Relaxed point defects in SiMgIn2Li4Se4Te4 (P-42m)

Each is one defect in a periodic cell, named by the atoms that it adds and removes. Nearby atoms may have rearranged, and its site needn't be the most stable one. Unless it was free, the lattice is the bulk crystal's, which may come from another functional.

One Se vacancy (In8Li16Mg4Se15Si4Te16, charge +2), relaxed in r2SCAN+rVV10:
63
Lattice="12.0005 0 0 0 12.0005 0 0 0 12.2511" pbc="T T T"
Mg 8.843 3.041 0.089
Si 6.055 6.068 0.053
Mg 3.033 8.854 0.071
Se 10.642 4.627 1.223
Se 4.607 10.659 1.211
Se 7.273 1.343 1.307
Se 1.325 7.301 1.302
Se 7.373 7.402 1.342
Se 10.41 10.445 1.296
Se 4.74 4.77 1.4
Li 8.866 0.003 2.69
Li 5.994 3.011 2.728
Li 9.033 6.011 2.683
Li 2.996 6.051 2.736
Li 11.965 8.898 2.675
Li 5.975 9.061 2.686
Li 11.878 3.318 2.93
Li 3.277 11.911 2.897
Te 10.519 1.456 4.233
Te 1.49 10.478 4.234
Te 7.52 4.514 4.365
Te 4.559 7.494 4.384
Te 10.5 7.478 4.397
Te 7.509 10.466 4.396
Te 4.563 1.565 4.461
Te 1.609 4.545 4.452
In 9.085 3.006 6.049
In 3.043 9.043 6.061
In 11.972 11.933 6.061
In 3.002 2.969 6.23
In 0.029 6.029 6.199
In 6.007 5.965 6.214
In 8.975 8.941 6.165
In 6.062 11.991 6.202
Te 1.418 1.449 7.87
Te 7.633 1.531 7.873
Te 10.508 4.471 7.898
Te 1.549 7.608 7.881
Te 4.445 10.533 7.911
Te 10.496 10.471 7.9
Te 4.47 4.457 8.026
Te 7.487 7.509 7.974
Li 9.016 0.012 9.546
Li 2.951 0.07 9.533
Li 6.108 2.936 9.499
Li 0.031 2.982 9.529
Li 9.003 5.951 9.549
Li 2.941 6.079 9.513
Li 5.927 9.025 9.55
Li 0.03 9.001 9.551
Se 4.649 1.365 10.882
Se 1.368 4.623 10.911
Se 10.686 7.317 10.874
Se 7.326 10.678 10.882
Se 7.32 4.669 10.979
Se 4.664 7.32 10.961
Se 10.69 1.367 11.108
Se 1.351 10.709 11.112
Mg 3.646 3.631 11.696
Si 11.488 11.508 11.954
Mg 8.848 8.846 12.08
Si 5.988 0.01 12.2
Si 0.008 5.988 12.208

One Se vacancy (In8Li16Mg4Se15Si4Te16, charge +1, atomic moments summing to 0.5 μB), relaxed in r2SCAN+rVV10:
63
Lattice="12.0005 0 0 0 12.0005 0 0 0 12.2511" pbc="T T T"
Mg 8.898 2.972 0.033
Si 6.069 6.071 0.021
Mg 2.974 8.895 0.023
Se 10.634 4.64 1.223
Se 4.635 10.641 1.21
Se 7.257 1.362 1.31
Se 1.355 7.267 1.312
Se 7.389 7.406 1.3
Se 4.753 4.768 1.374
Se 10.414 10.432 1.401
Li 11.978 8.895 2.643
Li 5.998 3.025 2.731
Li 3.024 6.033 2.74
Li 9.029 6.029 2.67
Li 6.002 9.043 2.671
Li 8.879 11.997 2.651
Li 11.88 3.3 2.898
Li 3.262 11.898 2.858
Te 10.501 1.474 4.243
Te 1.493 10.476 4.246
Te 4.548 1.56 4.445
Te 7.518 4.53 4.374
Te 4.558 7.506 4.395
Te 10.508 7.486 4.401
Te 7.511 10.478 4.394
Te 1.6 4.539 4.453
In 11.964 11.941 6.049
In 9.073 3.015 6.061
In 3.031 9.05 6.077
In 2.993 2.961 6.229
In 0.024 6.032 6.194
In 6.009 5.978 6.218
In 8.99 8.964 6.156
In 6.051 11.992 6.188
Te 1.412 1.446 7.875
Te 7.627 1.519 7.866
Te 10.516 4.473 7.906
Te 1.524 7.619 7.889
Te 4.441 10.545 7.916
Te 10.5 10.49 7.896
Te 4.473 4.462 8.016
Te 7.496 7.524 7.968
Li 6.109 2.936 9.507
Li 2.938 6.083 9.517
Li 2.878 0.01 9.589
Li 9.101 0.096 9.61
Li 11.969 2.913 9.578
Li 9.027 5.981 9.569
Li 5.946 9.047 9.567
Li 0.105 9.107 9.627
Se 4.637 1.356 10.874
Se 1.36 4.611 10.898
Se 4.661 7.327 10.95
Se 10.726 7.34 10.882
Se 7.347 10.714 10.88
Se 7.34 4.661 10.964
Se 10.71 1.389 11.185
Se 1.391 10.729 11.216
Mg 3.606 3.592 11.718
Si 11.192 11.199 11.657
Mg 8.937 8.937 12.146
Si 5.992 0.013 12.202
Si 0.015 5.985 12.212

One Se vacancy (In16Li32Mg8Se31Si8Te32), relaxed in r2SCAN+rVV10:
127
Lattice="-12.0005 -12.0005 0 12.0005 -12.0005 0 0 -12.0005 12.2511" pbc="T T T"
Si -5.995 -17.995 0.009
Si 0.05 -17.986 0.023
Si 6.105 -17.894 0.029
Mg -2.993 -14.993 0.011
Mg 3.022 -14.959 0.012
Si -5.986 -11.951 0.022
Si 0.009 -11.991 0.008
Mg -2.963 -8.974 0.012
Mg 3.004 -8.991 0.007
Mg 9.025 -9.032 0.002
Si 0.086 -23.919 0.417
Se -1.265 -19.362 1.311
Se -4.636 -16.639 1.301
Se 1.394 -16.633 1.306
Se 7.43 -16.573 1.321
Se -7.364 -13.265 1.309
Se -1.341 -13.343 1.303
Se 4.653 -13.34 1.316
Se 7.329 -10.656 1.305
Se -4.631 -10.609 1.306
Se 1.354 -10.648 1.309
Se -1.338 -7.349 1.317
Se 4.659 -7.343 1.309
Se 1.346 -4.672 1.304
Se 4.808 -19.199 1.421
Se 10.535 -13.471 1.359
Li 0.069 -21.169 2.523
Li -9.192 -11.937 2.506
Li -2.973 -18.018 2.655
Li 2.985 -17.982 2.74
Li -6.015 -14.976 2.651
Li 0.008 -14.998 2.681
Li 5.996 -14.99 2.702
Li 8.939 -12.084 2.653
Li -2.993 -11.994 2.681
Li 3.001 -11.997 2.694
Li -5.979 -9.021 2.744
Li 0.009 -9 2.695
Li 5.989 -9.012 2.675
Li -2.989 -6.01 2.701
Li 2.989 -6.017 2.675
Li -0.081 -3.067 2.658
Te 1.47 -25.524 4.269
Te -1.509 -22.538 4.264
Te 4.408 -22.522 4.294
Te 1.47 -19.568 4.301
Te -4.499 -19.506 4.338
Te -7.501 -16.505 4.335
Te -1.526 -16.474 4.347
Te -4.488 -13.513 4.344
Te 7.51 -19.506 4.4
Te 4.49 -16.486 4.399
Te 10.479 -16.526 4.41
Te 1.513 -13.511 4.37
Te 7.48 -13.519 4.411
Te -1.512 -10.482 4.37
Te 4.488 -10.486 4.384
Te 1.514 -7.511 4.387
In -0.006 -24.014 6.085
In -2.956 -21.007 6.057
In 3.002 -20.984 6.111
In -5.985 -17.991 6.138
In 0.008 -17.996 6.096
In -8.998 -14.966 6.06
In -6.017 -11.979 6.088
In 0.004 -11.993 6.148
In -0.007 -30.024 6.17
In -3.009 -27.009 6.162
In -6.024 -24.006 6.167
In -9.006 -21.005 6.165
In 9.013 -20.994 6.172
In 6.007 -17.987 6.183
In -2.977 -14.961 6.153
In 3.001 -14.982 6.172
Te 1.517 -28.442 7.869
Te -1.487 -25.508 7.905
Te 4.48 -25.499 7.862
Te -4.42 -22.505 7.867
Te 1.502 -22.5 7.864
Te 7.498 -22.515 7.897
Te -7.492 -19.51 7.935
Te -1.495 -19.526 7.862
Te 4.478 -19.523 7.921
Te -4.475 -16.48 7.908
Te 1.49 -16.497 7.906
Te -1.493 -13.493 7.946
Te 1.514 -10.495 7.934
Te 10.528 -19.543 7.968
Te 7.522 -16.487 7.966
Te 4.467 -13.479 7.964
Li 2.996 -29.93 9.512
Li -5.911 -21.023 9.51
Li -2.977 -30.021 9.613
Li -6.014 -26.986 9.612
Li 0.014 -26.999 9.589
Li 5.981 -26.988 9.556
Li -2.98 -24.007 9.59
Li 2.995 -23.995 9.563
Li 0.008 -21.009 9.565
Li 6.009 -21.01 9.596
Li -2.984 -18.024 9.555
Li 2.995 -17.993 9.599
Li -0.022 -33.105 9.685
Li -9.093 -24.03 9.682
Li 9.05 -23.942 9.665
Li 0.051 -14.951 9.668
Se 1.396 -31.353 10.94
Se 7.314 -25.328 10.92
Se -7.354 -22.602 10.941
Se -1.336 -16.681 10.927
Se -1.314 -28.657 10.979
Se 4.667 -28.645 10.979
Se -4.659 -25.314 10.975
Se 1.353 -25.338 10.956
Se -1.342 -22.644 10.963
Se 4.629 -22.647 10.96
Se 1.347 -19.364 10.955
Se 7.358 -19.351 10.979
Se -4.649 -19.33 10.974
Se 4.647 -16.639 10.984
Se 10.676 -22.671 11.129
Se 1.33 -13.323 11.118
Mg -8.44 -20.441 11.867
Si 5.994 -23.995 12.249
Si 0.002 -18.004 12.248
Mg -2.977 -14.97 12.198
Mg 2.965 -14.975 12.249
